Relaxed surfaces of NaO8Sr6 (P21/c)

Miller indices refer to the conventional cell with roughly a = 36.8 Å, b = 5.2 Å, c = 5.2 Å, beta = 91.0°. A slab's termination, or an adsorbate's site, needn't be the most stable one. Unless it was free, the lattice is the bulk crystal's, which may come from another functional.

A (100) slab (8 Na, 64 O and 48 Sr atoms, net moment 8 μB), relaxed in r2SCAN:
120
Lattice="5.1682 0 0 0 10.3375 0 0 0 50.4877" pbc="T T F"
O 3.082 3.776 7.474
O 0.49 5.848 7.471
O 0.565 0.403 8.342
O 3.155 9.188 8.324
O 4.955 1.482 8.4
O 2.373 8.112 8.398
Na 2.69 1.119 8.546
Na 0.06 3.722 8.47
Na 2.633 5.871 8.495
Na 0.106 8.459 8.539
O 2.398 3.478 8.585
O 4.977 6.104 8.594
Sr 5.153 0.895 10.99
O 5.156 3.507 11.049
O 2.57 6.07 11.046
Sr 2.57 8.678 10.996
O 2.57 0.926 11.065
Sr 2.572 3.491 11.101
Sr 5.156 6.083 11.106
O 5.153 8.648 11.069
Sr 2.571 0.898 13.589
O 5.156 0.913 13.583
O 2.572 3.5 13.608
Sr 5.157 3.478 13.608
Sr 2.573 6.094 13.61
O 5.156 6.075 13.61
O 2.572 8.662 13.582
Sr 5.156 8.677 13.59
O 2.573 0.909 16.181
Sr 5.157 0.908 16.177
Sr 2.573 3.493 16.181
O 5.157 3.492 16.182
O 2.573 6.082 16.182
Sr 5.157 6.08 16.182
Sr 2.573 8.666 16.177
O 5.157 8.665 16.182
Sr 2.574 0.91 18.756
O 5.158 0.91 18.755
O 2.575 3.495 18.757
Sr 5.159 3.494 18.757
Sr 2.574 6.08 18.757
O 5.159 6.079 18.757
O 2.574 8.664 18.754
Sr 5.159 8.664 18.756
O 2.576 0.91 21.334
Sr 5.16 0.91 21.334
Sr 2.576 3.495 21.334
O 5.16 3.495 21.334
O 2.576 6.079 21.334
Sr 5.16 6.079 21.334
Sr 2.576 8.664 21.334
O 5.16 8.664 21.334
Sr 2.577 0.911 23.911
O 5.161 0.911 23.911
O 2.577 3.495 23.911
Sr 5.161 3.495 23.911
Sr 2.577 6.079 23.911
O 5.161 6.079 23.911
O 2.577 8.664 23.911
Sr 5.161 8.664 23.911
O 2.579 0.911 26.488
Sr 5.163 0.911 26.488
Sr 2.579 3.495 26.488
O 5.163 3.495 26.489
O 2.579 6.079 26.489
Sr 5.163 6.079 26.488
Sr 2.579 8.664 26.488
O 5.163 8.664 26.488
Sr 2.58 0.911 29.065
O 5.164 0.911 29.065
O 2.58 3.495 29.066
Sr 5.164 3.495 29.066
Sr 2.58 6.079 29.066
O 5.164 6.079 29.066
O 2.58 8.664 29.065
Sr 5.164 8.664 29.065
O 2.582 0.911 31.643
Sr 5.166 0.912 31.642
Sr 2.582 3.496 31.644
O 5.166 3.495 31.645
O 2.582 6.079 31.645
Sr 5.166 6.079 31.644
Sr 2.582 8.663 31.642
O 5.166 8.664 31.642
Sr 2.583 0.913 34.218
O 5.167 0.913 34.218
O 2.583 3.497 34.218
Sr 5.167 3.498 34.223
Sr 2.583 6.077 34.222
O 5.167 6.078 34.218
O 2.583 8.662 34.217
Sr 5.167 8.663 34.218
O 2.584 0.906 36.792
Sr 5.168 0.928 36.791
O 0.001 3.493 36.817
Sr 2.585 3.508 36.811
Sr 0 6.066 36.809
O 2.585 6.081 36.817
Sr 2.583 8.65 36.789
O 0 8.669 36.79
Sr 2.584 0.914 39.298
O 2.586 3.481 39.335
O 0.002 6.095 39.331
Sr 5.168 8.66 39.294
O 0.001 0.898 39.353
Sr 0.004 3.511 39.412
Sr 2.586 6.067 39.401
O 2.586 8.672 39.351
O 2.77 0.923 41.811
O 0.178 8.635 41.808
Na 5.106 0.682 41.925
Na 2.47 3.282 41.861
Na 5.049 6.277 41.854
Na 2.522 8.872 41.91
O 0.206 2.919 41.998
O 2.781 6.628 42.003
O 4.594 3.998 42.053
O 2.001 5.551 42.084
O 2.086 0.639 42.926
O 4.666 8.905 42.928

A (101) slab (12 Na, 96 O and 72 Sr atoms, net moment 12 μB), relaxed in r2SCAN with the first 108 atoms held:
180
Lattice="5.1682 0 0 0 37.1418 0 0 0 33.9081" pbc="T T F"
Sr 0 15.372 12.511
O 2.584 15.372 12.511
O 2.889 2.343 12.803
O 2.595 33.585 12.838
Sr 5.166 33.572 12.826
O 0 17.917 12.922
Sr 2.584 17.917 12.922
O 4.738 36.998 12.896
Na 0.013 2.214 13.074
Na 2.597 36.164 13.181
Sr 0 20.462 13.333
O 2.584 20.462 13.333
O 2.154 1.381 13.358
O 0.011 4.794 13.416
Sr 2.582 4.807 13.428
O 0.304 36.036 13.452
O 0 23.006 13.744
Sr 2.584 23.006 13.744
Sr 0 7.324 13.83
O 2.586 7.326 13.828
O 0.001 9.871 14.24
Sr 2.584 9.871 14.24
Sr 0 25.551 14.155
O 2.584 25.551 14.155
Sr 2.584 28.095 14.566
O 5.168 28.095 14.566
Sr 0 12.415 14.651
O 2.584 12.415 14.651
Sr 0 30.643 14.976
O 2.582 30.641 14.978
O 0 14.96 15.062
Sr 2.584 14.96 15.062
O 4.864 1.93 15.354
Sr 2.587 33.159 15.377
O 5.157 33.172 15.39
O 3.014 36.586 15.447
Sr 0 17.505 15.473
O 2.584 17.505 15.473
Na 2.571 1.802 15.625
Na 5.155 35.752 15.732
O 0.43 0.968 15.91
O 0 20.049 15.884
Sr 2.584 20.049 15.884
Sr 0.003 4.395 15.98
O 2.573 4.382 15.967
O 2.28 35.624 16.003
Sr 0 22.594 16.295
O 2.584 22.594 16.295
Sr 2.584 6.911 16.381
O 5.166 6.913 16.379
O 0 25.139 16.706
Sr 2.584 25.139 16.706
Sr 0 9.459 16.791
O 2.584 9.459 16.791
Sr 0 27.683 17.117
O 2.585 27.683 17.117
O 0 12.003 17.202
Sr 2.584 12.003 17.202
O 0.002 30.229 17.529
Sr 2.585 30.23 17.527
Sr 0 14.548 17.613
O 2.584 14.548 17.613
O 2.889 1.518 17.905
Sr 5.166 32.747 17.929
O 2.595 32.76 17.941
O 0 17.092 18.024
Sr 2.584 17.092 18.024
O 4.738 36.174 17.998
Na 0.013 1.39 18.176
Na 2.597 35.34 18.283
Sr 0 19.637 18.435
O 2.584 19.637 18.435
O 2.154 0.556 18.461
O 0.011 3.969 18.518
Sr 2.582 3.982 18.531
O 0.304 35.211 18.554
O 0 22.182 18.846
Sr 2.584 22.182 18.846
Sr 0 6.499 18.932
O 2.586 6.501 18.93
O 0.001 9.047 19.343
Sr 2.584 9.046 19.342
Sr 0 24.726 19.257
O 2.584 24.727 19.257
Sr 2.584 27.271 19.668
O 5.168 27.27 19.668
Sr 0 11.591 19.754
O 2.584 11.591 19.753
Sr 0 29.818 20.079
O 2.582 29.816 20.08
O 0 14.136 20.164
Sr 2.584 14.136 20.165
O 4.864 1.106 20.456
Sr 2.587 32.335 20.48
O 5.157 32.348 20.492
O 3.014 35.761 20.55
Sr 0 16.68 20.576
O 2.584 16.68 20.576
Na 2.571 0.977 20.727
Na 5.155 34.928 20.835
O 0.43 0.144 21.012
O 0 19.225 20.986
Sr 2.584 19.225 20.986
Sr 0.003 3.57 21.082
O 2.573 3.557 21.07
O 2.28 34.799 21.106
Sr 0 21.77 21.397
O 2.584 21.769 21.398
O 3.022 3.741 6.933
Na 0.088 3.7 7.615
O 2.376 3.23 7.992
Sr 2.609 5.814 8.41
O 0.031 5.813 8.474
Sr 0.017 8.257 8.792
O 2.601 8.25 8.857
Sr 2.594 10.758 9.194
O 0.01 10.76 9.259
Sr 0.005 13.273 9.593
O 4.873 2.724 9.674
O 2.589 13.275 9.657
Sr 2.586 15.798 10.004
O 0.002 15.803 10.061
Na 2.69 2.879 10.391
Sr 0.001 18.333 10.416
O 2.585 18.333 10.471
O 0.461 2.534 10.76
Sr 2.585 20.872 10.826
Sr 0.022 5.232 10.887
O 2.614 5.245 10.861
O 0.001 20.873 10.881
Sr 0 23.414 11.237
O 0.014 7.764 11.281
Sr 2.597 7.781 11.311
O 2.584 23.413 11.292
Sr 2.584 25.959 11.646
Sr 0.007 10.315 11.71
O 2.591 10.316 11.682
O 0 25.958 11.703
O 0.003 12.848 12.082
Sr 2.587 12.847 12.116
Sr 0.001 28.502 12.059
O 2.585 28.499 12.112
Sr 2.585 31.06 12.445
O 0.003 31.059 12.522
O 5.165 6.083 21.386
Sr 2.583 6.082 21.463
O 2.583 8.643 21.796
Sr 5.168 8.64 21.849
Sr 2.581 24.295 21.792
O 5.165 24.293 21.826
O 0 11.183 22.205
O 2.577 26.826 22.226
Sr 5.162 26.827 22.198
Sr 2.584 11.183 22.262
O 2.584 13.729 22.616
Sr 2.572 29.361 22.597
O 5.155 29.378 22.627
Sr 0 13.727 22.671
O 5.168 16.269 23.027
O 2.554 31.896 23.048
Sr 5.146 31.909 23.021
Sr 2.584 16.269 23.082
O 4.707 34.608 23.148
O 2.583 18.808 23.437
Sr 5.167 18.809 23.492
Na 2.478 34.263 23.518
O 5.166 21.339 23.847
Sr 2.582 21.344 23.904
O 0.295 34.417 24.234
O 2.579 23.867 24.251
Sr 5.163 23.869 24.316
O 5.159 26.382 24.65
Sr 2.574 26.384 24.714
O 2.567 28.891 25.051
Sr 5.151 28.885 25.116
O 5.137 31.329 25.434
Sr 2.559 31.328 25.499
O 2.792 33.912 25.916
Na 5.081 33.442 26.293
O 2.146 33.4 26.975

A (110) slab (12 Na, 96 O and 72 Sr atoms, net moment 12 μB), relaxed in r2SCAN with the first 91 atoms held:
180
Lattice="5.1688 0 0 0.7559 37.0287 0 0 0 32.1548" pbc="T T F"
O 1.67 16.877 12.427
Sr 4.254 16.877 12.427
Na 4.325 35.115 12.453
O 3.77 0.481 12.563
Sr 1.67 14.325 12.787
O 4.254 14.325 12.787
Sr 1.677 32.526 12.828
O 4.252 32.539 12.818
O 1.453 35.076 12.779
O 1.67 11.773 13.147
Sr 4.254 11.773 13.146
O 1.67 30.001 13.189
Sr 4.256 30.002 13.186
Sr 1.67 9.22 13.507
O 4.254 9.221 13.506
Sr 1.671 27.448 13.547
O 4.255 27.447 13.546
O 1.67 6.667 13.868
Sr 4.253 6.665 13.866
O 1.671 24.896 13.907
Sr 4.255 24.895 13.906
Sr 1.663 4.142 14.22
O 4.258 4.126 14.213
O 1.186 0.722 14.27
Sr 1.67 22.343 14.266
O 4.255 22.343 14.266
Na 4.184 1.55 14.574
O 1.67 19.791 14.626
Sr 4.255 19.791 14.626
O 4.037 35.352 14.735
O 1.888 1.677 14.877
Sr 1.67 17.238 14.986
O 4.254 17.238 14.986
Na 1.741 35.479 15.037
O 1.67 14.686 15.346
Sr 4.254 14.686 15.346
O 4.739 36.307 15.342
O 1.667 32.903 15.399
Sr 4.262 32.887 15.392
Sr 1.67 12.133 15.705
O 4.254 12.133 15.705
Sr 1.672 30.363 15.746
O 4.254 30.361 15.744
O 1.67 9.582 16.066
Sr 4.254 9.581 16.065
O 1.671 27.808 16.106
Sr 4.255 27.808 16.105
Sr 1.668 7.026 16.426
O 4.255 7.027 16.423
Sr 1.671 25.256 16.465
O 4.255 25.256 16.465
O 4.472 1.953 16.833
O 1.673 4.49 16.794
Sr 4.247 4.503 16.784
O 1.67 22.703 16.825
Sr 4.255 22.704 16.825
O 2.155 36.548 17.049
Na 1.6 1.914 17.159
Sr 1.67 20.151 17.185
O 4.255 20.151 17.185
O 1.67 17.599 17.545
Sr 4.254 17.599 17.545
Na 4.325 35.836 17.571
O 3.77 1.202 17.68
Sr 1.67 15.046 17.904
O 4.254 15.047 17.904
Sr 1.677 33.247 17.946
O 4.252 33.26 17.935
O 1.453 35.797 17.897
O 1.67 12.494 18.264
Sr 4.254 12.494 18.264
O 1.67 30.723 18.307
Sr 4.256 30.724 18.304
Sr 1.67 9.942 18.624
O 4.254 9.942 18.623
Sr 1.671 28.169 18.665
O 4.255 28.168 18.664
O 1.67 7.389 18.986
Sr 4.253 7.387 18.984
O 1.671 25.617 19.024
Sr 4.255 25.617 19.024
O 4.258 4.847 19.331
Sr 1.663 4.863 19.337
O 1.186 1.443 19.388
Sr 1.67 23.064 19.384
O 4.255 23.064 19.384
Na 4.184 2.271 19.692
O 1.67 20.512 19.744
Sr 4.255 20.512 19.744
O 4.037 36.073 19.852
O 1.888 2.398 19.995
Sr 1.71 31.549 7.764
O 4.312 31.474 7.848
Sr 4.283 29.118 8.146
O 1.702 29.178 8.193
Sr 1.688 26.635 8.495
O 4.273 26.612 8.557
Sr 4.265 24.114 8.842
O 1.681 24.122 8.902
O 4.042 34.669 9.025
O 1.742 36.74 8.969
Sr 1.676 21.588 9.195
O 4.261 21.583 9.255
O 1.624 0.715 9.532
Sr 4.257 19.054 9.549
Na 4.604 36.952 9.465
O 1.673 19.047 9.611
Sr 1.671 16.515 9.912
Na 1.838 34.533 9.855
O 4.255 16.504 9.968
O 1.711 32.169 10.16
Sr 4.289 32.198 10.188
O 4.701 34.787 10.217
O 1.669 13.964 10.329
Sr 4.254 13.969 10.271
Sr 1.668 11.421 10.63
O 4.276 29.59 10.643
O 4.252 11.416 10.688
Sr 1.69 29.603 10.661
O 1.664 8.877 11.047
Sr 4.249 8.876 10.99
O 1.682 27.048 10.976
Sr 4.266 27.047 11.017
Sr 1.657 6.323 11.339
O 4.262 24.494 11.342
O 4.241 6.32 11.406
Sr 1.677 24.501 11.366
O 4.194 1.175 11.489
Sr 4.229 3.848 11.742
O 1.674 21.955 11.691
Sr 4.258 21.96 11.721
O 1.641 3.837 11.811
O 2.07 35.792 11.831
Na 1.482 1.292 11.86
O 4.256 19.41 12.046
Sr 1.672 19.419 12.079
Sr 1.669 17.973 20.092
O 4.254 17.973 20.124
O 1.681 33.478 20.38
Sr 4.259 33.528 20.438
Na 1.757 35.902 20.363
O 1.668 15.429 20.48
Sr 4.253 15.432 20.45
Sr 1.667 12.89 20.805
O 4.251 12.888 20.829
Sr 1.673 31.044 20.836
O 4.258 31.021 20.766
O 4.694 36.015 21.028
O 1.672 28.476 21.128
O 1.662 10.337 21.195
Sr 4.247 10.344 21.154
Sr 4.256 28.507 21.181
Sr 1.653 7.789 21.511
O 4.236 7.795 21.525
O 4.255 25.947 21.485
Sr 1.671 25.965 21.541
O 1.671 23.404 21.844
O 4.397 2.587 21.934
Sr 4.255 23.421 21.899
O 1.626 5.231 22.002
Sr 4.212 5.196 21.972
O 4.254 20.868 22.204
Na 1.564 2.844 22.278
Sr 1.67 20.876 22.26
O 2.498 36.915 22.48
O 1.669 18.328 22.561
Sr 4.254 18.336 22.623
Na 4.033 0.47 22.822
O 4.253 15.794 22.917
Sr 1.668 15.802 22.976
O 3.755 2.783 23.125
O 1.166 0.718 23.326
O 1.667 13.256 23.27
Sr 4.251 13.274 23.329
O 4.251 10.764 23.616
Sr 1.666 10.753 23.676
O 1.668 8.2 23.98
Sr 4.248 8.267 24.025
O 4.27 5.907 24.32
Sr 1.663 5.826 24.396

A (101) slab (12 Na, 96 O and 72 Sr atoms, net moment 12 μB), relaxed in r2SCAN with the first 98 atoms held:
180
Lattice="5.1682 0 0 0 37.1418 0 0 0 32.6814" pbc="T T F"
O 2.889 2.343 12.189
O 0 17.917 12.308
Sr 2.584 17.917 12.308
Na 0.013 2.214 12.46
Na 2.597 36.164 12.567
O 2.154 1.381 12.745
Sr 0 20.462 12.719
O 2.584 20.462 12.719
O 0.011 4.794 12.803
Sr 2.582 4.807 12.815
O 0.304 36.036 12.838
O 0 23.006 13.13
Sr 2.584 23.006 13.13
Sr 0 7.324 13.216
O 2.586 7.326 13.214
Sr 0 25.551 13.541
O 2.584 25.551 13.541
O 0.001 9.871 13.627
Sr 2.584 9.871 13.627
Sr 0 12.415 14.038
O 2.584 12.415 14.038
Sr 2.584 28.095 13.952
O 5.168 28.095 13.952
O 0 14.96 14.449
Sr 2.584 14.96 14.449
Sr 0 30.643 14.363
O 2.582 30.641 14.364
O 4.864 1.93 14.741
Sr 2.587 33.159 14.764
O 5.157 33.172 14.776
O 3.014 36.586 14.834
Sr 0 17.505 14.86
O 2.584 17.505 14.86
Na 2.571 1.802 15.011
Na 5.155 35.752 15.119
O 0.43 0.968 15.296
O 0 20.049 15.271
Sr 2.584 20.049 15.271
Sr 0.003 4.395 15.366
O 2.573 4.382 15.354
O 2.28 35.624 15.39
Sr 0 22.594 15.682
O 2.584 22.594 15.682
Sr 2.584 6.911 15.768
O 5.166 6.913 15.766
O 0 25.139 16.093
Sr 2.584 25.139 16.093
Sr 0 9.459 16.178
O 2.584 9.459 16.178
Sr 0 27.683 16.504
O 2.585 27.683 16.504
O 0 12.003 16.589
Sr 2.584 12.003 16.589
O 0.002 30.229 16.916
Sr 2.585 30.23 16.914
Sr 0 14.548 17
O 2.584 14.548 17
O 2.889 1.518 17.292
Sr 5.166 32.747 17.315
O 2.595 32.76 17.328
O 0 17.092 17.411
Sr 2.584 17.092 17.411
O 4.738 36.174 17.385
Na 0.013 1.39 17.563
Na 2.597 35.34 17.67
O 2.154 0.556 17.848
Sr 0 19.637 17.822
O 2.584 19.637 17.822
O 0.011 3.969 17.905
Sr 2.582 3.982 17.918
O 0.304 35.211 17.941
O 0 22.182 18.233
Sr 2.584 22.182 18.233
Sr 0 6.499 18.319
O 2.586 6.501 18.317
Sr 0 24.726 18.644
O 2.584 24.727 18.644
O 0.001 9.047 18.729
Sr 2.584 9.046 18.729
Sr 0 11.591 19.14
O 2.584 11.591 19.14
Sr 2.584 27.271 19.055
O 5.168 27.27 19.055
Sr 0 29.818 19.465
O 2.582 29.816 19.467
O 0 14.136 19.551
Sr 2.584 14.136 19.551
O 4.864 1.106 19.843
Sr 2.587 32.335 19.866
O 5.157 32.348 19.879
O 3.014 35.761 19.936
Sr 0 16.68 19.962
O 2.584 16.68 19.962
Na 2.571 0.977 20.114
Na 5.155 34.928 20.221
O 0 19.225 20.373
Sr 2.584 19.225 20.373
O 2.28 34.799 20.492
Sr 2.601 5.86 7.771
O 0.033 5.919 7.858
O 2.599 8.22 8.238
Sr 0.012 8.282 8.196
Sr 2.591 10.769 8.59
O 0.008 10.779 8.651
Sr 0.004 13.285 8.989
O 2.588 13.267 9.045
O 4.797 2.586 9.074
O 2.73 0.46 9.402
Sr 2.586 15.806 9.389
O 0.002 15.803 9.451
Na 5.099 0.288 9.725
Sr 0.001 18.336 9.801
Na 2.615 2.816 9.9
O 2.585 18.33 9.856
O 2.59 5.192 10.147
O 0.34 2.544 10.234
Sr 0 5.166 10.186
Sr 2.584 20.874 10.213
O 2.121 36.789 10.235
O 0 20.863 10.267
Sr 0 23.414 10.623
O 0.003 7.762 10.679
Sr 2.587 7.763 10.699
O 2.584 23.397 10.677
Sr 2.584 25.954 11.033
Sr 0.003 10.314 11.104
O 2.587 10.304 11.06
O 0 25.935 11.088
Sr 0 28.494 11.444
O 0.002 12.851 11.477
Sr 2.586 12.854 11.504
O 2.584 28.461 11.498
O 4.848 36.081 11.645
Sr 2.583 31.035 11.845
Sr 0.001 15.388 11.912
O 2.585 15.386 11.874
O 0 31.005 11.907
Sr 5.164 33.53 12.268
O 2.587 33.46 12.37
O 2.582 3.681 20.312
Sr 0.004 3.612 20.413
O 0 6.136 20.774
Sr 2.585 6.107 20.837
O 2.583 21.756 20.807
Sr 5.167 21.754 20.769
O 0.321 1.061 21.037
Sr 0 8.648 21.238
O 2.584 8.681 21.183
Sr 2.582 24.288 21.177
O 5.166 24.29 21.204
O 0 11.207 21.594
Sr 2.584 11.188 21.649
O 2.581 26.838 21.621
Sr 5.165 26.828 21.578
O 2.584 13.744 22.004
Sr 2.581 29.379 21.983
O 5.165 29.38 22.003
Sr 0 13.728 22.058
O 3.047 0.353 22.447
O 0 16.279 22.414
O 4.829 34.598 22.448
Sr 2.584 16.268 22.469
O 2.578 31.949 22.535
Sr 0 31.975 22.495
O 2.583 18.812 22.825
Na 2.554 34.325 22.781
Sr 5.167 18.805 22.88
Na 0.069 36.854 22.956
O 5.166 21.339 23.23
Sr 2.582 21.336 23.293
O 2.438 36.681 23.28
O 2.58 23.875 23.636
O 0.371 34.556 23.607
Sr 5.164 23.857 23.692
O 5.16 26.362 24.03
Sr 2.577 26.373 24.092
O 2.569 28.922 24.443
Sr 5.157 28.86 24.486
O 5.135 31.222 24.824
Sr 2.567 31.282 24.911

A (210) slab (12 Na, 96 O and 72 Sr atoms, net moment 12 μB), relaxed in r2SCAN with the first 72 atoms held:
180
Lattice="5.1688 0 0 0.7559 38.0953 0 0 0 30.2451" pbc="T T F"
Na 4.184 0.102 12.198
Sr 1.67 18.886 12.286
O 4.255 18.886 12.286
O 1.888 0.269 12.481
O 1.67 8.262 12.596
Sr 4.254 8.261 12.596
Sr 1.671 27.03 12.675
O 4.255 27.029 12.674
O 4.037 35.022 12.79
O 1.67 16.405 12.985
Sr 4.254 16.405 12.985
Na 1.741 35.188 13.073
Sr 1.668 5.778 13.297
O 4.255 5.779 13.294
O 4.739 36.05 13.263
O 1.671 24.549 13.374
Sr 4.255 24.549 13.374
Sr 1.67 13.924 13.685
O 4.254 13.924 13.684
O 1.667 32.684 13.777
Sr 4.262 32.668 13.773
O 1.673 3.314 14.003
Sr 4.247 3.325 13.99
Sr 1.67 22.068 14.074
O 4.255 22.068 14.073
O 4.472 0.805 14.382
O 1.67 11.443 14.384
Sr 4.254 11.443 14.384
Sr 1.672 30.214 14.462
O 4.254 30.212 14.46
Na 1.6 0.81 14.71
O 1.67 19.587 14.773
Sr 4.255 19.587 14.773
O 2.155 36.518 14.923
Sr 1.67 8.962 15.084
O 4.254 8.963 15.083
O 1.671 27.73 15.163
Sr 4.255 27.731 15.162
O 3.77 0.175 15.322
Sr 1.67 17.106 15.472
O 4.254 17.106 15.472
Na 4.325 35.883 15.535
O 1.67 6.481 15.785
Sr 4.253 6.479 15.783
Sr 1.671 25.25 15.861
O 4.255 25.25 15.861
O 1.453 35.888 15.863
O 1.67 14.625 16.172
Sr 4.254 14.625 16.172
O 4.252 33.379 16.243
Sr 1.677 33.368 16.255
Sr 1.663 4.025 16.472
O 4.258 4.009 16.468
O 1.67 22.769 16.561
Sr 4.255 22.769 16.561
Sr 1.67 12.144 16.871
O 4.254 12.144 16.871
Sr 4.256 30.915 16.949
O 1.186 0.643 16.982
O 1.67 30.914 16.952
Na 4.184 1.505 17.172
Sr 1.67 20.288 17.26
O 4.255 20.288 17.26
O 1.888 1.671 17.455
O 1.67 9.664 17.571
Sr 4.254 9.663 17.57
Sr 1.671 28.432 17.649
O 4.255 28.431 17.649
O 4.037 36.424 17.765
O 1.67 17.807 17.959
Sr 4.254 17.807 17.959
Na 1.741 36.591 18.047
O 3.825 33.217 7.259
Sr 1.672 25.37 7.734
O 4.256 25.354 7.827
Sr 4.254 14.727 8.041
Na 1.623 33.377 8.017
O 1.67 14.713 8.131
O 4.482 33.827 8.251
Sr 1.652 3.98 8.369
O 4.235 3.967 8.494
O 1.672 23.122 8.52
Sr 4.256 23.063 8.487
Sr 1.67 12.424 8.798
O 4.254 12.481 8.831
O 5.286 37.252 8.844
Sr 4.267 31.264 8.928
O 1.678 31.29 8.991
Sr 4.227 1.728 9.242
O 1.647 1.794 9.249
O 4.255 20.649 9.229
Sr 1.671 20.666 9.162
O 1.669 10.005 9.541
Sr 4.254 10.026 9.473
Na 2.372 37.522 9.489
Sr 1.676 28.91 9.558
O 4.26 28.916 9.623
O 2.086 35.046 9.62
O 1.67 18.286 9.914
Sr 4.255 18.273 9.857
O 1.673 26.356 10.015
Sr 4.257 26.399 10.03
O 4.652 37.177 10.017
Sr 1.669 7.627 10.166
O 4.254 7.636 10.221
O 4.254 15.722 10.314
Sr 1.67 15.766 10.333
Na 4.306 34.744 10.422
O 1.665 5.06 10.64
Sr 4.249 5.115 10.643
O 1.482 34.593 10.73
O 4.256 23.833 10.902
Sr 1.671 23.871 10.913
O 1.67 13.202 11.208
Sr 4.254 13.24 11.224
Sr 1.666 32.04 11.323
O 4.238 31.988 11.302
O 4.269 2.541 11.576
Sr 1.664 2.633 11.576
O 1.671 21.381 11.578
Sr 4.255 21.386 11.62
O 1.986 37.421 11.806
O 4.254 10.748 11.885
Sr 1.67 10.756 11.93
O 1.667 29.51 11.981
Sr 4.253 29.508 12.008
Sr 1.671 7.185 18.237
O 4.257 7.183 18.264
Sr 4.255 25.937 18.315
O 1.671 25.945 18.36
O 4.694 37.368 18.439
Sr 1.67 15.307 18.625
O 4.254 15.312 18.667
Sr 4.261 34.061 18.669
O 1.656 34.152 18.669
O 1.686 4.705 18.943
Sr 4.259 4.653 18.922
Sr 1.671 23.453 19.021
O 4.255 23.491 19.037
Sr 4.253 12.822 19.332
O 1.669 12.86 19.343
O 4.443 2.101 19.515
Sr 1.676 31.578 19.602
O 4.259 31.633 19.605
Na 1.619 1.949 19.824
Sr 4.255 20.927 19.912
O 1.67 20.971 19.932
O 1.671 29.057 20.024
Sr 4.256 29.066 20.079
Sr 1.667 10.294 20.215
O 4.252 10.337 20.23
O 2.028 37.612 20.228
O 4.254 18.407 20.331
Sr 1.67 18.42 20.388
O 3.838 1.647 20.625
O 1.665 7.777 20.622
Sr 4.249 7.783 20.687
O 4.255 26.688 20.704
Sr 1.671 26.667 20.772
Na 4.309 37.267 20.756
O 1.669 16.044 21.016
O 4.277 34.899 20.996
Sr 1.698 34.965 21.003
Sr 4.254 16.027 21.083
Sr 1.657 5.429 21.317
O 4.247 5.403 21.254
O 1.671 24.212 21.414
Sr 4.255 24.269 21.447
O 1.394 37.536 21.401
O 4.253 13.571 21.725
Sr 1.669 13.63 21.758
O 1.69 32.726 21.751
Sr 4.273 32.713 21.876
O 1.442 2.866 21.995
O 4.255 21.98 22.114
Na 4.302 3.316 22.228
Sr 1.671 21.966 22.205
O 1.668 11.339 22.418
Sr 4.252 11.323 22.511
O 2.1 3.476 22.986
